Relaxed surfaces of LiAlZrO4 (Imma)

Miller indices refer to the conventional cell with roughly a = 5.8 Å, b = 6.2 Å, c = 8.4 Å. A slab's termination, or an adsorbate's site, needn't be the most stable one. Unless it was free, the lattice is the bulk crystal's, which may come from another functional.

A (110) slab (12 Al, 12 Li, 48 O and 12 Zr atoms), relaxed in r2SCAN:
84
Lattice="8.4709 0 0 0 8.5727 0 0 0 27.7892" pbc="T T F"
O 0.352 1.958 8.319
Li 4.474 0.02 8.426
O 6.213 4.522 8.502
O 4.421 6.373 8.5
Zr 0.049 0.028 8.644
O 4.002 2.067 8.628
Zr 4.214 4.382 8.616
O 8.178 6.453 8.6
O 2.069 0.089 8.706
Al 6.263 6.348 8.839
O 6.38 8.246 8.831
Al 2.098 1.993 8.872
Li 7.841 3.494 8.903
O 2.212 3.895 8.86
Li 3.068 7.222 9.734
O 4.151 4.041 10.613
Zr 0.077 6.126 10.608
O 8.358 8.282 10.631
Zr 4.387 1.946 10.698
O 2.24 2.106 10.709
O 0.182 4.07 10.698
O 6.438 6.399 10.676
O 4.398 8.392 10.698
Al 2.165 4.003 10.762
Al 6.421 8.307 10.784
O 2.111 5.938 10.909
O 6.353 1.605 10.982
Li 1.089 0.712 11.824
Li 5.338 5.015 11.837
O 2.061 4.055 12.659
O 0.143 5.893 12.719
O 6.297 8.304 12.691
O 4.393 1.614 12.77
Zr 8.441 3.788 12.77
Zr 4.215 8.086 12.77
Al 6.35 1.642 12.89
O 8.318 1.71 12.933
Al 2.089 5.951 12.859
O 4.082 6.008 12.922
O 6.383 3.593 13.02
O 2.151 7.883 12.997
Li 3.209 2.652 13.921
Li 7.444 6.948 13.868
O 6.387 1.717 14.792
O 2.148 6.008 14.77
Al 6.325 3.65 14.93
O 8.317 3.592 14.867
O 4.082 7.89 14.856
Al 2.114 7.958 14.899
Zr 8.451 1.514 15.019
Zr 4.206 5.812 15.02
O 0.157 7.987 15.019
O 2.061 1.296 15.098
O 4.378 3.707 15.07
O 6.296 5.546 15.13
Li 5.325 0.316 15.965
Li 1.103 4.585 15.952
O 2.118 7.995 16.807
O 6.347 3.662 16.88
Al 2.185 1.294 17.005
Al 6.4 5.597 17.027
O 0.162 1.209 17.091
O 2.203 3.202 17.113
O 4.417 5.53 17.091
O 6.475 7.495 17.08
Zr 0.152 7.654 17.092
O 4.123 1.318 17.158
Zr 4.313 3.474 17.181
O 8.386 5.56 17.176
Li 7.303 2.378 18.055
O 6.448 5.705 18.93
Li 3.606 6.106 18.886
Al 6.334 7.607 18.917
O 2.145 1.355 18.959
Al 2.028 3.252 18.95
O 6.305 0.939 19.083
Zr 4.285 1 19.145
O 3.943 3.148 19.189
Zr 8.449 5.219 19.173
O 8.237 7.533 19.161
O 0.186 3.227 19.289
O 1.977 5.078 19.288
Li 0.239 1.008 19.364
O 4.587 7.643 19.47

A (110) slab (6 Al, 6 Li, 24 O and 6 Zr atoms), relaxed in r2SCAN with the first 14 atoms held:
42
Lattice="6.0259 0 0 0.072 6.0255 0 0 0 26.9259" pbc="T T F"
Li 4.77 0.222 11.763
O 1.753 4.639 12.626
O 1.782 1.955 12.771
Al 0.353 3.326 12.829
Zr 3.366 3.326 12.829
O 4.951 4.697 12.887
O 4.98 2.013 13.031
Li 1.891 0.405 13.895
O 0.317 3.361 14.758
O 3.66 3.422 14.902
O 0.342 0.532 15.019
Al 5.014 1.977 14.96
Zr 5.05 4.99 14.96
O 3.684 0.593 15.163
Li 2.796 3.103 8.422
O 4.515 4.766 8.423
Zr 6.007 0.003 8.585
O 1.754 1.331 8.593
O 4.497 1.334 8.574
Al 3.156 0.024 8.825
O 1.796 4.772 8.753
Li 4.836 3.176 9.706
O 0.274 0.049 10.56
O 2.981 0.018 10.641
O 3.043 3.198 10.635
Al 1.729 4.653 10.73
Zr 1.656 1.643 10.776
O 0.397 3.29 10.859
Li 2.061 3.598 16.14
O 4.996 1.911 16.828
Al 3.555 0.635 17.036
O 5.118 5.229 16.994
O 2.256 5.339 17.095
O 2.184 1.99 17.172
Zr 0.504 0.641 17.269
Li 5.304 4.067 18.649
O 3.561 0.559 18.889
Al 2.388 5.149 18.951
O 1.09 3.808 19.143
O 1.041 0.561 19.217
Zr 2.408 2.304 19.197
O 3.606 3.862 19.404

A (001) slab (6 Al, 6 Li, 24 O and 6 Zr atoms), relaxed in r2SCAN:
42
Lattice="5.7376 0 0 0 6.3696 0 0 0 27.806" pbc="T T F"
O 4.468 3.335 8.011
O 4.468 6.217 8.011
Li 5.43 1.591 8.363
Al 5.295 4.776 8.587
O 1.736 1.591 8.929
O 1.332 4.776 9.128
Zr 2.975 0.029 9.387
Zr 2.974 3.154 9.386
O 4.23 1.591 9.929
O 4.198 4.776 10.099
Li 0.041 4.776 11.127
O 2.7 0.327 11.576
O 2.7 2.858 11.574
Al 4.172 1.593 11.725
O 5.696 0.324 11.873
O 5.696 2.862 11.872
Al 1.405 1.593 11.969
Li 2.751 4.781 12.63
O 4.197 1.594 13.74
Zr 5.54 0.002 13.904
O 1.221 1.594 13.868
Zr 5.54 3.187 13.902
O 1.221 4.779 13.938
O 4.197 4.779 14.066
Li 2.751 1.596 15.176
Al 1.405 4.778 15.837
O 5.696 3.509 15.933
O 5.696 6.046 15.934
Al 4.172 4.777 16.081
O 2.7 3.512 16.23
O 2.7 6.042 16.232
Li 0.041 1.592 16.679
O 4.198 1.592 17.707
O 4.23 4.776 17.877
Zr 2.975 3.214 18.419
Zr 2.974 6.338 18.42
O 1.332 1.591 18.678
O 1.736 4.776 18.877
Al 5.295 1.591 19.219
Li 5.43 4.776 19.443
O 4.468 0.15 19.795
O 4.468 3.032 19.795

A (001) slab (12 Al, 12 Li, 48 O and 12 Zr atoms), relaxed in r2SCAN:
84
Lattice="5.7376 0 0 0 12.7391 0 0 0 27.806" pbc="T T F"
O 0 3.533 7.572
O 2.869 3.569 7.643
O 0 6.007 7.57
O 2.869 5.971 7.636
Al 1.312 4.77 7.716
Al 4.426 4.77 7.716
Li 0 2.059 8.694
Li 0 7.484 8.688
Zr 2.869 3.168 9.606
Zr 2.869 6.382 9.595
O 1.563 11.147 9.596
O 4.175 11.147 9.596
O 1.521 4.775 9.665
O 4.217 4.775 9.665
O 1.512 1.561 9.804
O 4.226 1.561 9.804
O 1.513 7.99 9.794
O 4.224 7.99 9.794
Zr 2.869 9.615 9.797
Zr 2.869 12.678 9.811
Li 0 11.162 10.654
Li 0 4.766 10.793
O 2.869 2.837 11.745
O 2.869 6.713 11.736
O 2.869 9.292 11.743
O 0 0.322 11.84
O 2.869 0.26 11.755
Al 1.42 1.631 11.781
Al 4.318 1.631 11.781
O 0 2.901 11.846
O 0 6.654 11.832
Al 1.425 7.923 11.768
Al 4.313 7.923 11.768
O 0 9.229 11.826
Li 2.869 4.788 12.82
Li 2.869 11.136 12.9
O 1.355 1.594 13.768
O 4.383 1.594 13.768
O 1.357 7.96 13.759
O 4.38 7.96 13.759
Zr 0 0 13.903
Zr 0 3.189 13.931
Zr 0 6.37 13.903
Zr 0 9.55 13.875
O 1.357 4.779 14.047
O 4.38 4.779 14.047
O 1.355 11.145 14.038
O 4.383 11.145 14.038
Li 2.869 1.604 14.906
Li 2.869 7.951 14.986
O 0 3.51 15.98
Al 1.425 4.816 16.037
Al 4.313 4.816 16.037
O 0 6.085 15.974
O 0 9.838 15.96
Al 1.42 11.108 16.025
Al 4.318 11.108 16.025
O 0 12.417 15.966
O 2.869 3.447 16.063
O 2.869 6.026 16.07
O 2.869 9.902 16.061
O 2.869 12.479 16.051
Li 0 7.974 17.012
Li 0 1.577 17.152
Zr 2.869 0.061 17.995
Zr 2.869 3.124 18.009
O 1.513 4.749 18.012
O 4.224 4.749 18.012
O 1.512 11.179 18.002
O 4.226 11.179 18.002
O 1.521 7.964 18.141
O 4.217 7.964 18.141
O 1.563 1.592 18.21
O 4.175 1.592 18.21
Zr 2.869 6.357 18.211
Zr 2.869 9.571 18.2
Li 0 5.255 19.117
Li 0 10.68 19.112
Al 1.312 7.969 20.09
Al 4.426 7.969 20.09
O 0 6.732 20.236
O 2.869 6.768 20.17
O 0 9.207 20.234
O 2.869 9.17 20.163
